Relaxed structures from a DFT study of these cases:
- an O vacancy with 2 Al in place of 2 Hf beside it near the interface of monoclinic HfO2(001) on amorphous SiO2
- an O vacancy near the interface of monoclinic HfO2(001) on amorphous SiO2

They can include metastable forms and reference structures, such as a clean host or a free molecule. Learned potentials proposed many of the starting structures, and made any amorphous part.

A periodic cell (Al2Hf48O177Si39, charge +1, net moment 1 μB), relaxed in r2SCAN:
266
Lattice="11.4649 0 0 0.1224 11.5557 0 0 0 26.6217" pbc="T T T"
O 10.503 1.847 0.118
O 0.532 4.093 0.067
O 2.903 8.658 0.111
O 7.948 8.836 0.109
O 3.458 11.334 0.1
O 1.203 6.744 0.23
O 6.173 4.17 0.31
O 2.796 2.31 0.521
O 9.644 5.323 0.526
O 0.607 9.322 0.536
O 7.47 0.262 0.638
Hf 5.698 11.41 0.668
O 5.486 7.01 0.776
Hf 3.572 6.792 0.948
Hf 10.01 9.029 0.979
Hf 0.796 2.252 1.226
Hf 7.776 4.511 1.25
Hf 9.142 0.8 1.411
Hf 4.739 3.204 1.379
Hf 0.145 5.601 1.586
Hf 2.425 10.116 1.562
Hf 6.843 8.01 1.684
O 1.207 0.331 1.793
O 8.328 2.707 1.824
O 3.619 4.913 1.755
O 5.86 9.742 1.892
O 10.651 7.374 2.021
O 5.492 1.471 2.373
O 10.154 10.71 2.424
O 0.929 3.797 2.547
O 7.771 6.187 2.482
O 3.308 8.372 2.589
O 8.633 8.695 2.732
O 10.837 1.77 2.76
O 6.314 4.048 2.833
O 1.682 6.297 2.843
O 3.872 10.988 2.793
O 3.559 2.874 3.236
O 10.343 5.138 3.247
O 8.166 0.582 3.3
O 1.271 9.76 3.303
O 5.919 7.611 3.517
Hf 0.237 0.025 3.666
Hf 7.168 2.319 3.684
Hf 2.642 4.643 3.692
Hf 9.52 6.997 3.719
Hf 4.856 9.373 3.752
Hf 3.999 1.078 4.024
Hf 1.792 7.955 4.144
Hf 8.698 10.327 4.103
Hf 10.883 3.378 4.156
Hf 6.346 5.714 4.173
O 1.961 0.809 4.429
O 8.878 3.062 4.526
O 4.343 5.438 4.47
O 6.68 10.07 4.456
O 11.249 7.59 4.595
O 5.889 1.337 5.044
O 1.328 3.666 5.095
O 8.249 5.954 5.137
O 10.58 10.572 5.079
O 3.67 8.276 5.18
O 11.177 1.497 5.368
O 6.623 3.806 5.392
O 2.085 6.107 5.428
O 8.97 8.417 5.387
O 4.392 10.746 5.365
O 3.621 2.076 5.908
O 8.315 11.328 5.944
O 10.523 4.417 5.981
O 1.394 8.997 5.976
O 5.99 6.612 6.074
Hf 1.624 1.773 6.286
Hf 6.314 10.985 6.289
Hf 8.503 4.09 6.35
Hf 3.96 6.406 6.357
Hf 10.869 8.669 6.362
Hf 9.936 0.444 6.728
Hf 5.352 2.76 6.703
Hf 0.788 5.108 6.775
Hf 7.74 7.373 6.794
Hf 3.134 9.698 6.761
O 4.385 4.555 7.109
O 6.731 9.14 7.094
O 2.178 11.492 7.095
O 9.015 2.28 7.162
O 11.345 6.903 7.265
O 6.254 1.075 7.659
O 1.662 3.408 7.683
O 10.925 10.317 7.699
O 8.62 5.686 7.798
O 4.031 7.997 7.783
O 4.816 10.55 7.934
O 0.124 1.32 8.002
O 7.04 3.662 7.996
O 2.49 5.991 8.044
O 9.377 8.247 8.047
O 8.852 0.131 8.531
O 4.307 2.439 8.546
O 2.087 9.364 8.619
O 11.212 4.782 8.675
O 6.708 7.065 8.713
Hf 7.925 1.905 8.9
Hf 3.378 4.256 8.905
Hf 5.699 8.827 8.929
Hf 1.139 11.175 8.939
Hf 10.277 6.59 9.089
Hf 4.736 0.584 9.279
Hf 0.144 2.931 9.358
Hf 7.142 5.233 9.437
Hf 9.419 9.902 9.388
Hf 2.542 7.569 9.451
O 2.751 0.294 9.746
O 7.417 9.627 9.69
O 5.108 4.914 9.848
O 9.664 2.448 9.905
O 0.574 7.286 9.957
O 2.098 3.178 10.192
O 6.569 0.865 10.251
O 11.328 10.213 10.28
O 8.997 5.435 10.432
O 4.467 7.716 10.416
O 7.349 3.312 10.534
O 5.12 10.156 10.524
O 2.792 5.608 10.621
O 0.648 1.124 10.656
O 9.674 8.012 10.719
Al 2.453 1.599 11.004
O 4.272 1.583 11.089
O 8.995 11.014 11.151
O 11.302 3.857 11.278
O 2.401 9.108 11.258
O 6.728 6.08 11.535
Hf 9.224 3.652 11.615
Hf 4.723 5.912 11.633
Hf 7.067 10.499 11.561
Hf 11.492 8.458 11.74
Hf 6.097 2.231 11.776
Al 4.205 9.197 11.782
Hf 10.705 0.145 11.893
Hf 1.628 4.499 11.975
Hf 8.384 7.064 12.35
O 7.447 8.776 12.344
O 4.872 3.806 12.488
O 1.635 7.491 12.543
O 2.463 2.708 12.648
O 7.141 0.684 12.845
O 9.578 1.718 12.815
O 10.883 9.962 12.768
O 4.217 7.783 12.93
O 5.143 10.465 12.939
O 7.552 3.11 13.044
O 9.463 4.945 13.094
O 10.47 7.182 13.126
O 3.225 5.554 13.171
O 0.582 0.66 13.325
Si 3.874 2.911 13.464
O 0.641 5.162 13.505
Si 2.85 7.096 13.544
O 4.737 1.508 13.577
Si 8.168 1.726 13.642
Si 10.653 5.71 13.897
Si 5.025 11.5 14.189
O 8.039 6.861 14.296
O 1.534 9.902 14.326
Si 0.71 11.315 14.63
O 3.626 3.416 14.939
O 2.437 7.498 15.049
O 3.761 11.117 15.059
O 10.693 10.974 15.228
O 6.088 0.061 15.273
O 8.061 1.644 15.25
O 10.538 5.425 15.484
Si 1.612 8.816 15.538
O 8.945 8.988 15.523
Si 8.171 7.567 15.731
O 1.401 0.421 15.892
O 11.529 8.54 15.898
Si 10.316 9.632 16.055
Si 6.726 1.267 16.154
O 5.752 2.58 16.268
O 6.708 7.8 16.342
Si 4.399 3.497 16.363
Si 2.826 11.135 16.373
O 4.615 5.075 16.632
O 2.407 9.596 16.729
O 8.94 6.736 16.914
Si 10.246 5.798 17.042
O 3.362 2.941 17.455
O 3.431 0.302 17.606
O 7.059 0.713 17.629
O 11.526 6.588 17.627
O 4.516 7.63 17.569
O 10.177 10.018 17.595
Si 6.019 8.246 17.721
Si 4.129 6.071 17.832
O 6.237 9.833 17.835
O 10.023 4.585 18.134
O 2.552 5.974 18.089
Si 3.023 1.675 18.386
O 1.455 1.619 18.717
Si 6.934 11.027 18.678
Si 1.149 6.333 18.788
O 4.958 5.555 19.123
O 6.606 7.61 19.104
Si 9.982 10.479 19.113
O 8.377 10.66 19.343
O 10.678 0.287 19.379
Si 10.68 4.305 19.629
O 3.958 1.789 19.683
O 0.635 5.086 19.681
O 1.265 7.661 19.681
Si 0.302 1.386 19.832
O 5.851 11.358 19.826
O 10.933 2.753 19.952
Si 6.087 6.343 19.965
O 10.656 9.341 20.06
O 7.333 5.383 20.271
Si 0.669 8.867 20.55
O 1.756 10.081 20.467
Si 4.769 0.791 20.661
O 9.76 4.836 20.853
O 1.071 0.945 21.21
O 5.391 6.754 21.381
O 3.607 0.01 21.516
O 5.818 1.673 21.506
Si 8.302 4.983 21.501
Si 2.136 11.213 21.58
O 5.198 4.153 21.981
O 7.736 3.568 22.121
O 0.549 8.426 22.107
Si 6.239 2.967 22.355
Si 5.016 5.673 22.524
O 8.287 6.179 22.626
O 1.704 10.592 23.037
O 3.539 5.812 23.106
Si 0.749 9.313 23.439
O 6.005 5.849 23.796
O 6.072 2.454 23.894
Si 7.408 6.603 23.939
O 10.782 9.794 23.994
O 7.139 8.167 24.233
O 10.142 0.699 24.341
O 11.23 2.996 24.428
O 1.739 4.65 24.394
O 8.287 10.422 24.514
O 3.54 1.441 24.594
Si 3.243 5.171 24.57
O 1.357 8.398 24.623
O 10.747 5.526 24.763
Si 9.816 10.768 24.819
Si 4.828 2.429 24.9
O 4.18 3.898 24.958
Si 0.345 4.363 25.073
Si 11.097 1.62 25.214
O 8.169 6.025 25.258
Si 7.285 9.403 25.286
O 1.135 1.086 25.686
O 3.475 6.233 25.712
O 5.953 10.19 25.72
Si 9.696 6.227 25.765
Si 2.77 1.105 25.983
O 10.155 7.733 26.021
Si 1.402 8.227 26.217
O 5.237 1.83 26.375
O 9.982 10.778 26.443

A periodic cell (Al2Hf48O177Si39, charge +2), relaxed in r2SCAN:
266
Lattice="11.4649 0 0 0.1224 11.5557 0 0 0 26.6217" pbc="T T T"
O 10.515 1.845 0.121
O 0.535 4.102 0.069
O 2.9 8.665 0.12
O 7.953 8.829 0.109
O 3.475 11.344 0.095
O 1.195 6.758 0.213
O 6.192 4.166 0.298
O 2.807 2.313 0.528
O 9.651 5.324 0.523
O 0.601 9.335 0.52
O 7.471 0.275 0.644
Hf 5.684 11.412 0.696
O 5.447 6.999 0.81
Hf 3.525 6.801 1.022
Hf 10.01 9.026 0.988
Hf 0.805 2.257 1.228
Hf 7.794 4.51 1.253
Hf 9.165 0.798 1.418
Hf 4.748 3.205 1.391
Hf 0.144 5.597 1.589
Hf 2.431 10.129 1.564
Hf 6.845 7.995 1.681
O 1.215 0.336 1.789
O 8.334 2.7 1.813
O 3.631 4.9 1.756
O 5.882 9.737 1.893
O 10.664 7.376 2.019
O 5.506 1.466 2.372
O 10.164 10.705 2.425
O 0.939 3.802 2.55
O 7.779 6.184 2.477
O 3.322 8.385 2.592
O 8.636 8.691 2.731
O 10.843 1.77 2.758
O 6.326 4.045 2.827
O 1.729 6.309 2.801
O 3.898 10.995 2.772
O 3.582 2.877 3.241
O 10.353 5.139 3.241
O 8.18 0.584 3.302
O 1.281 9.765 3.293
O 5.934 7.614 3.518
Hf 0.249 0.03 3.673
Hf 7.18 2.32 3.695
Hf 2.655 4.642 3.697
Hf 9.53 7.001 3.726
Hf 4.878 9.379 3.754
Hf 4.011 1.078 4.032
Hf 1.803 7.96 4.145
Hf 8.711 10.328 4.111
Hf 10.896 3.379 4.164
Hf 6.357 5.712 4.18
O 1.974 0.814 4.422
O 8.891 3.061 4.524
O 4.354 5.444 4.465
O 6.696 10.074 4.46
O 11.264 7.589 4.586
O 5.904 1.343 5.046
O 1.343 3.671 5.093
O 8.263 5.959 5.134
O 10.594 10.58 5.079
O 3.684 8.285 5.175
O 11.191 1.501 5.37
O 6.639 3.813 5.39
O 2.095 6.115 5.41
O 8.988 8.423 5.386
O 4.408 10.758 5.351
O 3.635 2.081 5.906
O 10.537 4.422 5.975
O 1.405 9.009 5.955
O 8.331 11.335 5.952
O 6 6.622 6.069
Hf 1.639 1.783 6.291
Hf 6.329 10.995 6.295
Hf 8.519 4.094 6.357
Hf 3.968 6.417 6.361
Hf 10.885 8.674 6.363
Hf 9.954 0.448 6.74
Hf 5.363 2.772 6.71
Hf 0.805 5.117 6.776
Hf 7.749 7.379 6.797
Hf 3.148 9.709 6.752
O 4.404 4.569 7.103
O 6.753 9.153 7.095
O 2.189 11.501 7.081
O 9.037 2.285 7.174
O 11.355 6.909 7.258
O 6.272 1.084 7.663
O 1.673 3.413 7.679
O 10.933 10.316 7.697
O 8.634 5.691 7.794
O 4.045 8.011 7.782
O 4.828 10.563 7.923
O 0.138 1.323 8.007
O 7.058 3.667 7.997
O 2.501 5.998 8.03
O 9.388 8.248 8.055
O 4.322 2.457 8.541
O 8.869 0.127 8.56
O 2.075 9.371 8.567
O 11.213 4.786 8.659
O 6.724 7.073 8.705
Hf 7.938 1.91 8.911
Hf 3.395 4.283 8.906
Hf 5.716 8.839 8.929
Hf 1.163 11.183 8.936
Hf 10.288 6.59 9.086
Hf 4.751 0.597 9.277
Hf 0.155 2.946 9.361
Hf 7.156 5.243 9.439
Hf 9.441 9.885 9.399
Hf 2.565 7.613 9.467
O 2.759 0.338 9.726
O 7.432 9.621 9.714
O 5.134 4.923 9.845
O 9.683 2.426 9.936
O 0.588 7.28 9.941
O 2.098 3.227 10.188
O 6.591 0.862 10.255
O 11.347 10.24 10.277
O 9.013 5.445 10.433
O 4.503 7.733 10.407
O 7.368 3.319 10.536
O 5.113 10.171 10.513
O 2.838 5.637 10.611
O 0.667 1.163 10.663
O 9.736 8.023 10.736
Al 2.473 1.65 10.994
O 4.288 1.608 11.072
O 2.362 9.044 11.196
O 9.016 10.983 11.19
O 11.301 3.905 11.268
O 6.753 6.101 11.533
Hf 9.23 3.664 11.623
Hf 4.748 5.914 11.635
Hf 7.038 10.488 11.581
Hf 0.139 8.418 11.721
Al 4.118 9.192 11.726
Hf 6.112 2.231 11.78
Hf 10.718 0.191 11.857
Hf 1.619 4.579 11.975
Hf 8.423 7.067 12.363
O 7.496 8.79 12.368
O 4.913 3.815 12.479
O 1.537 7.156 12.521
O 2.474 2.76 12.621
O 10.896 9.969 12.736
O 7.147 0.672 12.848
O 9.594 1.712 12.828
O 4.129 7.778 12.897
O 5.128 10.466 12.92
O 7.572 3.099 13.047
O 9.449 4.96 13.107
O 10.494 7.173 13.143
O 3.276 5.492 13.197
O 0.596 0.616 13.304
Si 3.882 2.947 13.45
O 4.736 1.526 13.55
Si 2.814 7.019 13.524
Si 8.175 1.71 13.649
O 0.611 5.044 13.584
Si 10.649 5.7 13.927
Si 4.993 11.515 14.159
O 8.037 6.867 14.305
O 1.465 9.827 14.264
Si 0.664 11.263 14.604
O 3.632 3.409 14.937
O 2.378 7.448 15.014
O 3.684 11.151 14.982
O 10.633 10.933 15.159
O 6.028 0.059 15.274
O 8.042 1.613 15.253
O 10.511 5.448 15.514
Si 1.582 8.768 15.518
O 8.905 8.977 15.583
Si 8.134 7.551 15.757
O 1.329 0.34 15.887
O 11.502 8.537 15.91
Si 10.285 9.629 16.065
Si 6.699 1.251 16.155
O 5.742 2.573 16.282
O 6.66 7.781 16.337
Si 2.803 11.115 16.335
Si 4.385 3.484 16.37
O 4.6 5.058 16.657
O 2.425 9.559 16.659
O 8.887 6.715 16.945
Si 10.21 5.8 17.074
O 3.331 2.916 17.442
O 3.403 0.281 17.565
O 7.04 0.688 17.623
O 4.474 7.619 17.571
O 10.216 10.092 17.584
O 11.474 6.614 17.665
Si 5.975 8.236 17.719
Si 4.093 6.059 17.843
O 6.196 9.823 17.83
O 10.01 4.574 18.149
O 2.51 5.963 18.065
Si 2.998 1.646 18.368
O 1.431 1.577 18.71
Si 6.916 11.005 18.673
Si 1.127 6.339 18.796
O 6.569 7.607 19.101
Si 9.973 10.483 19.119
O 4.905 5.563 19.154
O 8.362 10.621 19.321
O 10.642 0.292 19.441
Si 10.671 4.306 19.644
O 3.942 1.752 19.657
O 0.62 5.098 19.698
O 1.283 7.666 19.685
Si 0.292 1.383 19.849
O 5.855 11.345 19.839
O 10.941 2.76 19.968
Si 6.055 6.347 19.973
O 10.652 9.322 20.032
O 7.306 5.389 20.27
Si 0.666 8.87 20.541
O 1.742 10.094 20.466
Si 4.76 0.781 20.656
O 9.742 4.838 20.858
O 1.077 0.958 21.223
O 5.382 6.766 21.399
O 3.606 0.004 21.523
O 5.791 1.687 21.499
Si 8.281 4.989 21.494
Si 2.134 11.219 21.581
O 5.172 4.165 22.001
O 7.716 3.575 22.115
O 0.534 8.436 22.101
Si 6.221 2.976 22.347
Si 5.008 5.687 22.54
O 8.272 6.183 22.625
O 1.699 10.598 23.039
O 3.538 5.842 23.142
Si 0.749 9.317 23.431
O 5.997 5.855 23.816
O 6.074 2.468 23.893
Si 7.402 6.606 23.94
O 10.787 9.787 24.014
O 7.13 8.172 24.239
O 10.15 0.698 24.345
O 11.227 3 24.431
O 1.741 4.645 24.401
O 8.289 10.423 24.513
O 3.554 1.461 24.603
Si 3.238 5.176 24.588
O 1.371 8.401 24.61
O 10.75 5.533 24.761
Si 9.817 10.77 24.817
Si 4.842 2.447 24.907
O 4.187 3.916 24.988
Si 0.341 4.365 25.073
Si 11.105 1.621 25.213
O 8.169 6.035 25.261
Si 7.289 9.405 25.288
O 1.145 1.094 25.684
O 5.969 10.205 25.738
O 3.43 6.228 25.76
Si 9.696 6.229 25.761
Si 2.777 1.115 25.983
O 10.156 7.736 26.022
Si 1.406 8.245 26.201
O 5.256 1.845 26.382
O 9.962 10.784 26.449

A periodic cell (Al2Hf48O177Si39), relaxed in r2SCAN:
266
Lattice="11.4649 0 0 0.1224 11.5557 0 0 0 26.6217" pbc="T T T"
O 10.535 1.831 0.112
O 0.522 4.095 0.064
O 2.916 8.662 0.088
O 7.966 8.839 0.088
O 3.482 11.344 0.08
O 1.211 6.747 0.229
O 6.217 4.18 0.286
O 2.813 2.325 0.487
O 9.654 5.344 0.493
O 0.626 9.334 0.515
O 7.494 0.274 0.616
Hf 5.721 11.422 0.674
O 5.498 7.036 0.754
Hf 3.587 6.807 0.964
Hf 10.032 9.038 0.973
Hf 0.824 2.262 1.22
Hf 7.811 4.518 1.241
Hf 9.165 0.802 1.402
Hf 4.777 3.216 1.361
Hf 2.453 10.124 1.544
Hf 0.165 5.608 1.582
O 3.666 4.922 1.742
Hf 6.868 8.013 1.67
O 1.253 0.349 1.787
O 8.371 2.716 1.81
O 5.907 9.758 1.884
O 10.682 7.386 2.009
O 5.526 1.481 2.352
O 10.183 10.717 2.407
O 0.958 3.811 2.531
O 7.795 6.199 2.458
O 3.341 8.392 2.564
O 8.662 8.703 2.72
O 10.879 1.774 2.759
O 6.342 4.051 2.81
O 1.729 6.308 2.82
O 3.911 10.998 2.767
O 3.564 2.868 3.182
O 10.366 5.148 3.225
O 8.189 0.591 3.276
O 1.29 9.765 3.261
O 5.94 7.624 3.492
Hf 0.284 0.037 3.666
Hf 7.211 2.337 3.674
Hf 2.686 4.654 3.68
Hf 9.562 7.017 3.718
Hf 4.899 9.395 3.744
Hf 4.037 1.095 4.004
Hf 1.837 7.978 4.131
Hf 8.738 10.344 4.095
Hf 10.933 3.394 4.151
Hf 6.38 5.729 4.157
O 6.722 10.078 4.449
O 2.011 0.759 4.464
O 8.928 3.056 4.514
O 4.38 5.441 4.454
O 11.298 7.597 4.591
O 5.924 1.364 5.016
O 1.376 3.69 5.066
O 8.286 5.978 5.097
O 3.703 8.309 5.145
O 10.617 10.605 5.062
O 11.243 1.522 5.376
O 6.672 3.83 5.358
O 2.133 6.146 5.414
O 9.031 8.449 5.375
O 4.446 10.777 5.354
O 3.656 2.149 5.821
O 10.572 4.459 5.943
O 1.437 9.094 5.925
O 8.356 11.375 5.912
O 6.028 6.648 6.033
Hf 1.687 1.802 6.3
Hf 8.555 4.103 6.327
Hf 6.362 11.008 6.286
Hf 3.998 6.436 6.359
Hf 10.929 8.692 6.363
Hf 9.986 0.46 6.729
Hf 5.375 2.796 6.669
Hf 0.84 5.14 6.765
Hf 7.775 7.404 6.768
Hf 3.18 9.735 6.757
O 4.436 4.586 7.087
O 6.792 9.185 7.082
O 9.103 2.307 7.165
O 2.258 0.059 7.254
O 11.434 6.955 7.274
O 6.274 1.113 7.634
O 1.684 3.432 7.636
O 8.672 5.715 7.721
O 4.073 8.064 7.709
O 11.003 10.346 7.678
O 7.106 3.66 7.944
O 4.87 10.584 7.948
O 0.181 1.306 8.012
O 2.556 6.013 8.046
O 9.439 8.267 8.05
O 4.229 2.414 8.428
O 8.855 0.113 8.495
O 11.251 4.805 8.614
O 6.772 7.098 8.633
O 2.114 9.395 8.564
Hf 7.971 1.925 8.893
Hf 3.44 4.31 8.927
Hf 5.738 8.846 8.933
Hf 1.209 11.193 8.99
Hf 10.341 6.608 9.101
Hf 4.795 0.661 9.248
Hf 0.15 2.96 9.327
Hf 7.239 5.263 9.355
Hf 9.481 9.908 9.386
Hf 2.616 7.635 9.508
O 5.233 4.876 9.736
O 7.473 9.585 9.723
O 9.688 2.393 9.907
O 0.643 7.209 10.014
O 2.067 3.257 10.137
O 2.835 0.028 10.249
O 6.565 0.95 10.211
O 4.557 7.669 10.207
O 11.344 10.303 10.218
O 9.1 5.369 10.287
O 7.396 3.366 10.506
O 5.181 10.247 10.525
O 2.939 5.632 10.636
O 0.714 1.185 10.663
O 9.796 8.001 10.773
O 4.271 1.841 10.917
Al 2.467 1.763 11.094
O 9.018 11.048 11.127
O 11.248 3.895 11.194
O 2.338 9.04 11.217
O 6.907 6.242 11.38
Al 3.617 10.25 11.423
Hf 4.905 6.068 11.491
Hf 7.117 10.538 11.523
Hf 9.211 3.673 11.585
Hf 6.025 2.386 11.771
Hf 0.262 8.327 11.824
Hf 10.738 0.15 11.866
Hf 1.501 4.673 11.951
O 4.955 4.098 12.441
Hf 8.452 7.19 12.424
O 7.527 8.929 12.485
O 2.466 2.875 12.581
O 1.598 6.871 12.576
O 10.982 9.916 12.638
O 7.029 0.71 12.776
O 9.528 1.677 12.794
O 4.412 10.937 12.873
O 7.556 3.129 13.031
O 9.316 5.078 13.003
O 4.258 7.231 12.996
O 10.539 7.171 13.252
O 0.484 0.567 13.428
O 4.731 1.936 13.457
Si 3.766 3.466 13.468
O 2.998 5.079 13.472
Si 8.098 1.701 13.584
O 0.386 4.785 13.56
Si 2.863 6.718 13.6
Si 10.562 5.631 13.919
Si 4.521 0.42 14.094
O 1.521 9.723 14.216
O 7.978 6.887 14.331
Si 0.545 11.042 14.595
O 3.23 0.432 15.026
O 2.496 7.359 15.04
O 3.593 3.365 15.059
O 10.535 10.554 15.096
O 5.741 0.191 15.153
O 7.924 1.56 15.184
O 10.393 5.37 15.509
Si 1.863 8.774 15.505
Si 8.101 7.32 15.867
O 1.023 0.017 16.047
O 9.223 8.479 15.968
Si 6.57 1.253 16.079
O 0.437 8.598 16.25
Si 10.479 9.416 16.25
Si 2.71 11.275 16.321
O 5.721 2.618 16.384
O 6.667 7.816 16.38
O 2.917 9.658 16.377
Si 4.344 3.498 16.454
O 4.548 5.084 16.723
O 8.545 6.196 16.981
Si 10.026 5.555 17.079
O 6.968 0.617 17.505
O 3.3 2.984 17.569
O 4.397 7.629 17.552
O 3.199 0.341 17.668
O 11.16 6.532 17.71
Si 5.897 8.232 17.719
O 10.297 10.129 17.666
Si 3.946 6.097 17.846
O 6.093 9.815 17.857
O 2.337 6.053 17.958
O 10.014 4.293 18.134
Si 2.889 1.721 18.463
Si 6.854 11.011 18.625
Si 0.942 6.338 18.726
O 1.317 1.726 18.804
O 6.462 7.59 19.108
O 4.674 5.636 19.224
Si 9.929 10.522 19.165
O 8.306 10.648 19.277
O 10.567 0.341 19.535
O 1.086 7.671 19.61
Si 10.629 4.244 19.667
O 0.565 5.065 19.657
O 3.828 1.774 19.761
O 5.817 11.415 19.791
Si 0.235 1.401 19.966
Si 5.92 6.344 19.977
O 10.55 9.38 20.146
O 10.892 2.765 20.228
O 7.154 5.343 20.228
O 1.689 10.045 20.464
Si 0.571 8.857 20.553
Si 4.712 0.779 20.669
O 9.64 4.917 20.758
O 1.077 0.901 21.276
Si 8.188 5.002 21.425
O 5.338 6.78 21.435
O 5.741 1.674 21.525
O 3.722 11.473 21.515
Si 2.125 11.147 21.589
O 5.159 4.166 22.018
O 7.693 3.568 22.063
O 0.513 8.373 22.103
Si 6.204 2.971 22.346
O 8.189 6.2 22.548
Si 4.982 5.685 22.567
O 1.716 10.514 23.042
O 3.505 5.819 23.142
Si 0.736 9.256 23.435
O 5.978 5.866 23.833
O 6.097 2.465 23.892
Si 7.386 6.623 23.91
O 10.779 9.769 23.984
O 7.128 8.187 24.213
O 10.168 0.683 24.324
O 11.204 2.996 24.429
O 1.753 4.586 24.41
O 8.296 10.429 24.498
O 3.57 1.445 24.576
Si 3.237 5.155 24.6
O 1.348 8.344 24.613
O 10.78 5.544 24.743
Si 9.827 10.759 24.807
Si 4.853 2.433 24.898
O 4.205 3.901 24.97
Si 0.341 4.354 25.072
Si 11.114 1.609 25.204
O 8.206 6.047 25.189
Si 7.291 9.415 25.276
O 1.159 1.084 25.649
O 3.461 6.219 25.735
Si 9.717 6.247 25.733
O 5.965 10.205 25.714
Si 2.79 1.111 25.961
O 10.176 7.75 26.004
Si 1.414 8.223 26.211
O 5.264 1.837 26.367
O 9.996 10.776 26.427
